Relaxed point defects in VCu2AgTe4 (P-42m)

Each is one defect in a periodic cell, named by the atoms that it adds and removes. Nearby atoms may have rearranged, and its site needn't be the most stable one. Unless it was free, the lattice is the bulk crystal's, which may come from another functional.

One Cu vacancy (Ag8Cu15Te32V8), relaxed in r2SCAN:
63
Lattice="0 0 12.6716 0 -11.8677 -6.3358 11.8677 0 6.3358" pbc="T T T"
Ag 0.014 -11.822 -3.206
Te 4.429 -10.372 -1.461
Te 1.514 -7.435 -1.441
Cu 0.012 -8.897 0.013
Cu 5.922 -8.897 -0.013
Cu 2.967 -5.916 0
Te 7.426 -10.352 1.438
Te 4.42 -7.435 1.441
Te 1.498 -4.406 1.433
Te 1.505 -10.372 1.461
Ag 5.92 -11.822 3.206
Ag 0.016 -5.934 3.168
Ag 5.936 -5.934 3.168
Ag 11.865 -5.934 3.168
Te 10.376 -10.352 4.898
Te 1.498 -7.462 4.903
Te 7.446 -7.446 4.888
Te 4.42 -4.433 4.895
Te 10.355 -4.421 4.888
Te 1.505 -1.496 4.875
Te 7.426 -1.516 4.898
Te 4.385 -10.441 5.006
Cu 5.95 -8.933 6.321
Cu 2.967 -5.952 6.336
V 5.936 -5.942 6.333
Cu 8.901 -5.934 6.329
V 11.865 -5.925 6.333
Cu 0.012 -2.971 6.323
Cu 5.922 -2.971 6.349
Cu 11.851 -2.935 6.321
V 0.007 0 6.336
Cu 2.967 0 6.336
V 5.927 0 6.336
Cu 8.885 0 6.336
V 11.816 0 6.336
Te 1.549 -10.441 7.665
Te 7.479 -10.351 7.803
Te 4.436 -7.462 7.769
Te 10.36 -7.436 7.782
Te 1.514 -4.433 7.777
Te 7.442 -4.432 7.782
Te 4.429 -1.496 7.797
Te 10.322 -1.517 7.803
Ag 5.918 -5.934 9.504
Ag 0.014 -0.045 9.542
Te 10.322 -10.351 11.204
Te 7.442 -7.436 11.226
Te 4.436 -4.406 11.239
Te 10.36 -4.432 11.226
Te 7.479 -1.517 11.204
Te 1.549 -1.427 11.342
Cu 11.851 -8.933 12.686
V 5.936 -5.925 12.674
Cu 8.901 -5.934 12.678
V 11.865 -5.942 12.674
Cu 5.95 -2.935 12.686
V 5.985 0 12.672
Cu 8.917 0 12.672
Te 4.385 -1.427 14.001
Te 10.355 -7.446 14.12
Te 7.446 -4.421 14.12
Te 10.376 -1.516 14.11
Ag 5.92 -0.045 15.801
